Relaxed point defects in NbFeSb (F-43m)

Each is one defect in a periodic cell, named by the atoms that it adds and removes. Nearby atoms may have rearranged, and its site needn't be the most stable one. Unless it was free, the lattice is the bulk crystal's, which may come from another functional.

One interstitial H atom (Fe16HNb16Sb16, charge -1), relaxed in r2SCAN:
49
Lattice="-5.9248 5.9248 -5.9248 5.9248 5.9248 -5.9248 -5.9248 -5.9248 -5.9248" pbc="T T T"
Sb -5.895 5.862 -14.79
Fe -4.435 4.423 -13.331
Nb -8.866 2.938 -11.86
Sb -5.91 2.956 -11.852
Sb -2.985 5.934 -11.873
Nb -0.023 5.942 -11.858
Sb -0.009 8.897 -11.852
Sb -2.949 0.011 -11.839
Nb 0.001 0.017 -11.833
Nb -2.937 2.958 -11.831
Fe -10.338 1.439 -10.41
Fe -4.453 1.49 -10.362
Fe -7.413 4.428 -10.369
Fe -1.519 4.472 -10.402
Fe 1.467 7.396 -10.37
Fe -1.469 10.359 -10.362
H -1.193 1.766 -10.086
Nb -0.158 2.828 -9.019
Nb -8.867 -0.009 -8.913
Sb -5.909 -0.003 -8.894
Nb -2.934 0.022 -8.896
Nb -5.971 2.959 -8.892
Sb -3.034 2.986 -8.864
Sb 2.895 2.957 -8.892
Nb -2.969 5.941 -8.909
Sb 0.001 5.861 -8.887
Nb 2.957 5.915 -8.876
Nb 0.002 8.843 -8.892
Sb 2.965 8.875 -8.876
Fe -4.435 -1.479 -7.429
Fe -1.516 1.449 -7.379
Fe -7.412 1.483 -7.423
Fe -4.462 4.447 -7.404
Fe 1.533 4.484 -7.367
Fe -1.475 7.399 -7.425
Sb -5.895 -2.94 -5.986
Sb 0.002 2.962 -5.986
Sb -2.985 -0.024 -5.917
Nb -0.022 -0.007 -5.909
Nb -2.969 2.942 -5.909
Nb 2.957 2.975 -5.936
Sb -2.949 5.902 -5.948
Nb 0.016 5.92 -5.931
Fe 1.467 1.482 -4.454
Fe -1.475 4.427 -4.453
Sb -0.009 -0.002 -2.953
Nb 0.002 2.96 -3.007
Sb 2.964 2.974 -2.974
Fe -1.469 1.49 -1.491

One interstitial H atom (Fe16HNb16Sb16, atomic moments summing to 1 μB), loosely relaxed in r2SCAN:
49
Lattice="-5.9248 5.9248 -5.9248 5.9248 5.9248 -5.9248 -5.9248 -5.9248 -5.9248" pbc="T T T"
Sb -5.913 5.872 -14.797
Fe -4.44 4.421 -13.333
Nb -8.884 2.946 -11.864
Sb -5.928 2.952 -11.854
Nb -2.966 2.955 -11.858
Sb -2.977 5.923 -11.864
Nb -0.015 5.927 -11.862
Sb -0.01 8.882 -11.854
Sb -2.958 0.003 -11.844
Fe -10.375 1.456 -10.395
Fe -4.455 1.48 -10.371
Fe -7.415 4.43 -10.376
Fe -1.503 4.438 -10.392
Fe -1.478 10.355 -10.369
H -1.045 1.891 -10.003
Nb -8.885 -0.014 -8.904
Sb -5.927 -0.005 -8.898
Nb -2.964 -0.005 -8.894
Nb -0.068 2.905 -8.94
Nb -5.956 2.958 -8.892
Sb -3.018 2.971 -8.875
Sb 2.936 2.952 -8.896
Nb -2.972 5.925 -8.903
Sb -0.004 5.9 -8.893
Nb 2.957 5.915 -8.889
Sb -2.966 8.882 -8.9
Nb -0.005 8.856 -8.895
Fe -4.439 -1.482 -7.431
Fe -7.415 1.475 -7.42
Fe -1.503 1.459 -7.409
Fe -4.462 4.443 -7.408
Fe 1.498 4.456 -7.396
Fe -1.486 7.396 -7.419
Sb -5.909 -2.948 -5.98
Sb -2.978 -0.016 -5.925
Nb -0.015 -0.012 -5.923
Nb -2.972 2.947 -5.924
Sb -0.003 2.957 -5.948
Nb 2.958 2.961 -5.935
Nb -5.93 5.917 -5.934
Sb -2.962 5.909 -5.939
Nb 0 5.918 -5.932
Fe -4.454 1.469 -4.453
Fe 1.472 1.472 -4.456
Fe -1.487 4.432 -4.455
Sb -0.01 -0.006 -2.966
Sb -2.967 2.949 -2.967
Nb -0.004 2.956 -2.995
Fe -1.478 1.482 -1.496

One interstitial H atom (Fe36HNb36Sb36, charge +1), loosely relaxed in r2SCAN:
109
Lattice="0 -5.9248 11.8496 11.8496 0 5.9248 -5.9248 11.8496 0" pbc="T T T"
Fe 1.505 1.472 1.49
Fe -1.47 4.444 1.485
Sb 0.006 -0.004 2.951
Nb 2.973 -0.005 2.965
Nb 0.011 2.963 2.994
Sb 2.968 2.962 2.972
Nb -2.959 5.925 2.967
Sb 0.001 5.925 2.98
Nb 2.963 5.921 2.965
Sb -2.96 8.885 2.962
Nb 0.001 8.889 2.967
Fe 1.485 -1.478 4.439
Fe -1.469 1.484 4.444
Fe 4.452 1.484 4.444
Fe 1.483 4.446 4.45
Fe 4.444 7.401 4.438
Fe 1.483 10.37 4.443
Fe -1.481 7.411 4.45
Nb 0.011 0.001 5.897
Sb 2.969 0.003 5.917
Nb 5.932 0.003 5.926
Sb 8.891 -0.002 5.924
Nb -2.958 2.964 5.927
Sb 0.003 2.969 5.939
Nb 2.973 2.969 5.926
Sb 5.93 2.962 5.926
Nb 8.894 2.961 5.924
Sb -2.963 5.928 5.929
Nb 0.003 5.932 5.935
Sb 2.963 5.928 5.928
Nb 5.928 5.919 5.924
Sb 8.887 5.921 5.924
Sb -5.922 8.889 5.909
Nb -2.961 8.891 5.926
Sb -0.001 8.894 5.929
Nb 2.965 8.886 5.924
Sb 5.927 8.868 5.921
Nb 5.934 11.814 5.921
Fe 4.436 -1.471 7.414
Fe 1.505 1.497 7.398
Fe 7.413 1.484 7.405
Fe 4.449 4.448 7.406
Fe -1.478 4.455 7.416
Fe -4.452 7.415 7.415
Fe 1.481 7.415 7.408
Fe 7.412 7.403 7.405
Fe 4.451 10.365 7.399
Sb 0 0.074 8.815
Nb -0.01 -2.996 8.855
Sb 2.954 -2.954 8.891
Nb 5.926 -2.953 8.891
Nb 2.968 0.014 8.877
Sb 5.931 0.004 8.887
Nb 8.895 0 8.887
Sb -2.96 2.96 8.886
Nb 0.008 2.997 8.894
Sb 2.969 2.977 8.889
Nb 5.932 2.963 8.887
Sb 8.892 2.961 8.889
Nb -2.962 5.925 8.893
Sb 0 5.945 8.893
Nb 2.967 5.932 8.888
Sb 5.928 5.924 8.886
Sb 2.965 8.892 8.886
Nb 5.93 8.882 8.882
H -0.126 -1.479 10.369
Fe 1.413 -1.479 10.369
Fe 7.409 -1.477 10.369
Fe -1.471 1.485 10.37
Fe 4.436 1.477 10.363
Fe -4.441 4.436 10.37
Fe 7.409 4.445 10.369
Fe 1.481 4.455 10.368
Fe -1.49 7.42 10.376
Fe 4.446 7.408 10.366
Sb 5.93 -2.958 11.85
Nb 8.892 -2.963 11.848
Sb 2.955 -0.004 11.844
Nb 5.926 -0.002 11.848
Sb 8.892 0.002 11.848
Sb 0.003 2.978 11.849
Nb 2.964 2.964 11.848
Sb 5.926 2.958 11.847
Sb -2.956 5.915 11.848
Sb 2.966 5.927 11.849
Nb 5.926 5.922 11.848
Sb -0.001 -3.037 11.921
Nb 2.967 -2.973 11.863
Nb -0.011 0.032 11.884
Nb -2.958 2.958 11.852
Nb 0.005 5.932 11.855
Fe 7.41 -4.44 13.33
Fe 4.436 -1.485 13.324
Fe 10.38 -1.479 13.327
Fe 1.473 1.475 13.324
Fe 7.408 1.479 13.329
Fe -1.477 4.445 13.332
Fe 4.443 4.439 13.327
Sb 5.929 -5.924 14.812
Nb 5.93 -2.965 14.813
Sb 8.888 -2.963 14.811
Sb 5.925 -0.006 14.808
Nb 8.892 -0.003 14.812
Sb 2.961 2.958 14.81
Nb 5.927 2.951 14.809
Nb 2.967 5.92 14.811
Sb 5.926 5.906 14.811
Fe 10.379 -4.447 16.291
Fe 7.414 -1.482 16.291

One interstitial H atom (Fe16HNb16Sb16, charge +1), relaxed in HSE06:
49
Lattice="-5.9248 5.9248 -5.9248 5.9248 5.9248 -5.9248 -5.9248 -5.9248 -5.9248" pbc="T T T"
Nb -5.928 2.965 -14.808
Sb -5.92 5.923 -14.807
Fe -7.411 1.486 -13.329
Fe -4.44 4.442 -13.331
Nb -2.956 2.968 -11.856
Nb -8.887 2.949 -11.838
Sb 0.002 2.889 -11.774
Sb -5.92 2.964 -11.849
Sb -2.964 5.927 -11.844
Nb -0.011 5.955 -11.817
Sb 0.002 8.891 -11.844
Fe -1.486 -1.48 -10.363
Fe -10.343 1.466 -10.356
Fe -4.419 1.493 -10.384
Fe -1.469 4.447 -10.365
Sb -5.922 0.073 -8.959
Sb -2.97 -2.955 -8.878
Nb -8.88 -0.008 -8.88
Nb -2.961 0.011 -8.899
Sb -8.879 2.958 -8.878
Nb -5.916 2.988 -8.884
Sb -2.954 2.969 -8.889
Nb 0.009 2.964 -8.861
Sb -5.922 5.92 -8.888
Nb -2.96 5.929 -8.883
Sb 0.002 5.928 -8.881
Sb 2.959 8.883 -8.888
H -6.041 -1.485 -7.409
Fe -4.523 -1.483 -7.407
Fe -7.394 1.484 -7.403
Fe -1.486 1.474 -7.409
Fe -4.442 4.442 -7.407
Fe 1.483 4.442 -7.407
Nb 0.009 5.922 -5.95
Sb -2.969 -0.008 -5.931
Nb -0.002 -0.003 -5.926
Nb -2.96 2.957 -5.928
Sb 0.002 2.959 -5.927
Nb 2.965 2.965 -5.92
Nb -5.915 5.898 -5.926
Sb -2.953 5.916 -5.919
Sb 2.972 5.928 -5.931
Fe -4.45 1.473 -4.451
Fe -1.486 -1.485 -4.45
Fe 1.475 1.487 -4.437
Fe -1.469 4.438 -4.448
Nb -2.96 -0.005 -2.967
Nb -0.012 2.929 -2.994
Fe -1.47 1.476 -1.486

One interstitial H atom (Fe16HNb16Sb16, charge -1), loosely relaxed in HSE06:
49
Lattice="-5.9248 5.9248 -5.9248 5.9248 5.9248 -5.9248 -5.9248 -5.9248 -5.9248" pbc="T T T"
Sb -5.896 5.863 -14.791
Fe -4.434 4.421 -13.328
Nb -8.868 2.937 -11.861
Sb -5.912 2.955 -11.852
Sb -2.985 5.936 -11.873
Nb -0.024 5.942 -11.858
Sb -0.009 8.896 -11.852
Sb -2.947 0.012 -11.838
Nb -0.001 0.018 -11.832
Nb -2.937 2.956 -11.831
Fe -10.335 1.436 -10.413
Fe -4.455 1.49 -10.362
Fe -7.412 4.426 -10.368
Fe -1.522 4.474 -10.404
Fe 1.466 7.397 -10.37
Fe -1.469 10.356 -10.362
H -1.175 1.782 -10.072
Nb -0.167 2.819 -9.027
Nb -8.868 -0.01 -8.913
Sb -5.912 -0.002 -8.895
Nb -2.933 0.023 -8.896
Nb -5.97 2.96 -8.891
Sb -3.034 2.985 -8.864
Sb 2.899 2.953 -8.896
Nb -2.969 5.942 -8.91
Sb -0.001 5.864 -8.89
Nb 2.955 5.913 -8.873
Nb 0.001 8.843 -8.892
Sb 2.964 8.875 -8.878
Fe -4.434 -1.476 -7.432
Fe -1.519 1.446 -7.377
Fe -7.411 1.484 -7.424
Fe -4.464 4.451 -7.401
Fe 1.536 4.485 -7.367
Fe -1.475 7.4 -7.425
Sb -5.896 -2.941 -5.985
Sb -0.001 2.96 -5.984
Sb -2.985 -0.024 -5.914
Nb -0.024 -0.008 -5.909
Nb -2.969 2.941 -5.909
Nb 2.955 2.978 -5.938
Sb -2.945 5.902 -5.947
Nb 0.02 5.918 -5.933
Fe 1.466 1.482 -4.454
Fe -1.475 4.426 -4.452
Sb -0.009 -0.002 -2.954
Nb 0.001 2.959 -3.006
Sb 2.964 2.972 -2.974
Fe -1.469 1.49 -1.494

One interstitial H atom (Fe16HNb16Sb16, atomic moments summing to 0.9 μB), relaxed in HSE06:
49
Lattice="-5.9248 5.9248 -5.9248 5.9248 5.9248 -5.9248 -5.9248 -5.9248 -5.9248" pbc="T T T"
Sb -5.913 5.865 -14.79
Fe -4.436 4.421 -13.328
Fe -1.493 7.396 -13.34
Nb -2.972 2.946 -11.86
Nb -8.886 2.951 -11.865
Sb -2.975 5.918 -11.866
Nb -0.011 5.929 -11.857
Sb -0.008 8.88 -11.85
Sb -2.952 0.009 -11.843
Sb -5.928 2.954 -11.85
Fe -10.382 1.458 -10.395
Fe -4.444 1.483 -10.369
Fe -1.509 4.432 -10.393
Fe -4.442 7.396 -10.383
Fe -1.481 10.356 -10.373
H -1.046 1.86 -10.031
Nb -0.077 2.895 -8.95
Nb -8.887 -0.015 -8.901
Sb -5.928 -0.001 -8.894
Nb -2.969 -0.006 -8.904
Nb -5.954 2.96 -8.891
Sb -3.02 2.975 -8.868
Sb 2.935 2.95 -8.896
Nb -2.975 5.924 -8.903
Sb -0.007 5.898 -8.892
Nb 2.958 5.916 -8.888
Sb -2.961 8.881 -8.898
Nb 0.002 8.854 -8.891
Fe -4.435 -1.475 -7.433
Fe -1.508 1.456 -7.411
Fe -4.467 4.451 -7.401
Fe 1.504 4.467 -7.387
Fe -1.491 7.393 -7.413
Sb -5.907 -2.941 -5.99
Sb -0.006 2.956 -5.951
Sb -2.976 -0.015 -5.932
Nb -0.012 -0.011 -5.916
Nb -2.975 2.949 -5.923
Nb 2.957 2.965 -5.933
Sb -2.965 5.912 -5.94
Nb 0.001 5.921 -5.925
Nb 5.913 5.914 -5.932
Fe -1.497 -1.491 -4.453
Fe -4.443 1.469 -4.455
Fe -1.495 4.437 -4.457
Sb -0.008 -0.002 -2.967
Sb -2.961 2.949 -2.966
Nb 0.004 2.962 -3
Fe -1.477 1.479 -1.495

Co in place of one Fe atom (CoFe35Nb36Sb36, charge +1), relaxed in r2SCAN:
108
Lattice="0 -5.9248 11.8496 11.8496 0 5.9248 -5.9248 11.8496 0" pbc="T T T"
Co 1.481 1.483 1.481
Fe -1.476 4.437 1.49
Sb -0.003 -0.001 2.964
Nb 2.975 -0.012 2.974
Nb -0.013 2.974 2.976
Sb 2.963 2.964 2.964
Nb -2.963 5.922 2.966
Sb -0.002 5.931 2.964
Nb 2.96 5.925 2.961
Sb -2.963 8.88 2.961
Nb 0.001 8.889 2.966
Fe 1.489 -1.472 4.436
Fe -1.475 1.491 4.438
Fe 4.435 1.474 4.436
Fe 1.471 4.437 4.438
Fe -1.483 7.408 4.444
Fe 4.44 7.402 4.44
Fe 1.481 10.369 4.443
Sb 0.004 -2.96 5.92
Nb 0.004 0.003 5.929
Sb 2.961 0.001 5.932
Nb 5.924 -0.003 5.925
Sb 8.88 -0.001 5.923
Nb -2.964 2.965 5.928
Sb -0.002 2.963 5.936
Nb 2.958 2.959 5.928
Sb 5.92 2.958 5.922
Nb 8.886 2.957 5.927
Sb -2.964 5.924 5.924
Nb -0.003 5.925 5.929
Sb 2.958 5.922 5.923
Nb 5.924 5.918 5.923
Sb 8.887 5.919 5.926
Nb -2.959 8.887 5.924
Sb -0.001 8.888 5.924
Nb 2.963 8.884 5.923
Sb 5.923 8.876 5.922
Fe 4.444 -1.478 7.406
Fe 1.48 1.482 7.41
Fe 7.403 1.481 7.403
Fe -1.485 4.448 7.411
Fe 4.439 4.442 7.402
Fe -4.442 7.41 7.403
Fe 1.479 7.409 7.404
Fe 7.406 7.404 7.406
Fe 4.45 10.376 7.396
Nb 0.006 -2.964 8.885
Sb 2.963 -2.961 8.88
Nb 5.929 -2.959 8.887
Sb 0.001 0 8.893
Nb 2.966 0.001 8.891
Sb 5.923 0.001 8.887
Nb 8.887 0.003 8.884
Sb -2.965 2.962 8.891
Nb -0.001 2.964 8.895
Sb 2.959 2.965 8.89
Nb 5.922 2.962 8.887
Sb 8.877 2.96 8.887
Nb -2.964 5.928 8.887
Sb -0.003 5.928 8.89
Nb 2.962 5.926 8.887
Sb 5.922 5.922 8.884
Sb 2.965 8.889 8.884
Nb 5.929 8.884 8.883
Fe 1.489 -1.485 10.377
Fe 7.411 -1.476 10.365
Fe -1.483 1.482 10.375
Fe 4.442 1.484 10.368
Fe 1.477 4.45 10.372
Fe 7.404 4.445 10.367
Fe -4.452 4.451 10.375
Fe -1.487 7.418 10.375
Fe 4.447 7.411 10.364
Sb -0.002 -2.961 11.848
Sb 5.935 -2.961 11.849
Nb 8.895 -2.96 11.849
Nb 2.977 -2.949 11.838
Nb 5.928 0.002 11.847
Sb 8.89 0.002 11.849
Sb 5.923 2.963 11.848
Sb -2.961 5.924 11.847
Sb 2.965 5.928 11.847
Nb 5.926 5.925 11.846
Nb 0.003 0.002 11.856
Sb 2.962 0.009 11.852
Nb -2.965 2.958 11.854
Sb -0.003 2.967 11.853
Nb 2.962 2.966 11.851
Nb 0.004 5.929 11.854
Fe 7.41 -4.441 13.331
Fe 4.438 -1.486 13.322
Fe 10.375 -1.478 13.331
Fe 1.478 1.485 13.333
Fe 7.405 1.483 13.33
Fe 4.444 4.446 13.329
Fe -1.489 4.453 13.339
Sb 5.931 -5.923 14.811
Nb 5.929 -2.966 14.809
Sb 8.893 -2.964 14.812
Sb 5.924 -0.004 14.809
Nb 8.889 -0.001 14.814
Sb 2.962 2.964 14.811
Nb 5.923 2.96 14.811
Nb 2.967 5.922 14.812
Sb 5.927 5.925 14.803
Fe 10.377 -4.45 16.299
Fe 7.406 -1.486 16.292
Nb 5.914 5.91 17.762

Co in place of one Fe atom (CoFe35Nb36Sb36, charge +2, atomic moments summing to 1.1 μB), relaxed in r2SCAN:
108
Lattice="0 -5.9248 11.8496 11.8496 0 5.9248 -5.9248 11.8496 0" pbc="T T T"
Sb -2.96 5.918 0.002
Co 1.48 1.483 1.484
Fe -1.473 4.436 1.492
Sb -0.002 -0.002 2.965
Nb 2.975 -0.01 2.976
Nb -0.012 2.974 2.977
Sb 2.961 2.964 2.967
Nb -2.963 5.924 2.966
Sb -0.003 5.931 2.962
Nb 2.958 5.927 2.96
Sb -2.963 8.882 2.963
Nb 0.001 8.889 2.967
Fe 1.49 -1.472 4.439
Fe -1.477 1.49 4.441
Fe 4.438 1.477 4.438
Fe 1.471 4.441 4.44
Fe -1.479 7.409 4.449
Fe 4.442 7.404 4.439
Fe 1.481 10.372 4.443
Nb 0.007 0.003 5.929
Sb 2.962 0.004 5.931
Nb 5.929 0.004 5.924
Sb 8.882 0 5.923
Sb 0 2.962 5.933
Nb 2.963 2.961 5.931
Sb 5.923 2.962 5.922
Nb 8.889 2.958 5.928
Sb -2.966 5.927 5.922
Nb 0.009 5.938 5.923
Sb 2.964 5.922 5.922
Nb 5.928 5.921 5.922
Sb -5.922 8.886 5.919
Nb -2.959 8.889 5.927
Sb 0 8.896 5.925
Nb 2.966 8.885 5.923
Sb 5.925 8.877 5.922
Fe 4.442 -1.478 7.408
Fe 1.48 1.482 7.414
Fe 7.405 1.481 7.402
Fe -1.486 4.447 7.412
Fe 4.439 4.442 7.403
Fe -4.442 7.408 7.411
Fe 1.479 7.409 7.402
Fe 7.409 7.405 7.407
Fe 4.452 10.377 7.395
Nb 0.009 -2.971 8.888
Sb 2.966 -2.955 8.881
Nb 5.931 -2.959 8.888
Sb -0.002 -0.006 8.893
Nb 2.964 0.005 8.892
Sb 5.926 0.003 8.889
Nb 8.889 0.003 8.883
Sb -2.968 2.961 8.894
Nb 0.008 2.953 8.901
Sb 2.964 2.968 8.89
Nb 5.923 2.961 8.886
Sb 8.878 2.961 8.884
Nb -2.974 5.939 8.895
Sb 0 5.931 8.894
Nb 2.965 5.926 8.886
Sb 5.924 5.922 8.884
Sb 2.968 8.891 8.882
Nb 5.931 8.884 8.883
Fe 1.49 -1.487 10.376
Fe 7.409 -1.479 10.365
Fe -1.482 1.482 10.372
Fe 4.44 1.482 10.367
Fe 1.476 4.446 10.37
Fe 7.404 4.443 10.37
Fe -4.453 4.452 10.374
Fe -1.491 7.416 10.373
Fe 4.444 7.408 10.365
Sb -0.001 -2.962 11.849
Sb 5.931 -2.962 11.849
Nb 8.889 -2.97 11.845
Nb 2.976 -2.95 11.841
Nb 5.925 -0.001 11.85
Sb 8.89 -0.006 11.849
Sb 5.918 2.962 11.847
Nb 8.877 2.953 11.847
Sb 2.963 5.923 11.847
Nb 5.923 5.923 11.848
Nb 0.002 0.001 11.856
Sb 2.96 0.008 11.852
Nb -2.964 2.96 11.856
Sb -0.006 2.967 11.856
Nb 2.959 2.963 11.85
Sb -2.963 5.923 11.851
Nb 0.001 5.929 11.856
Fe 7.408 -4.443 13.329
Fe 4.435 -1.488 13.319
Fe 10.375 -1.481 13.332
Fe 1.476 1.485 13.333
Fe 7.405 1.481 13.328
Fe 4.443 4.445 13.327
Fe -1.49 4.455 13.34
Sb 5.93 -5.923 14.811
Nb 5.928 -2.967 14.808
Sb 8.889 -2.967 14.814
Sb 5.92 -0.008 14.809
Nb 8.884 0 14.816
Sb 2.96 2.962 14.812
Nb 5.922 2.956 14.809
Nb 2.965 5.922 14.811
Sb 5.92 5.919 14.803
Fe 10.378 -4.451 16.297
Fe 7.407 -1.484 16.291
Nb 5.915 5.912 17.764
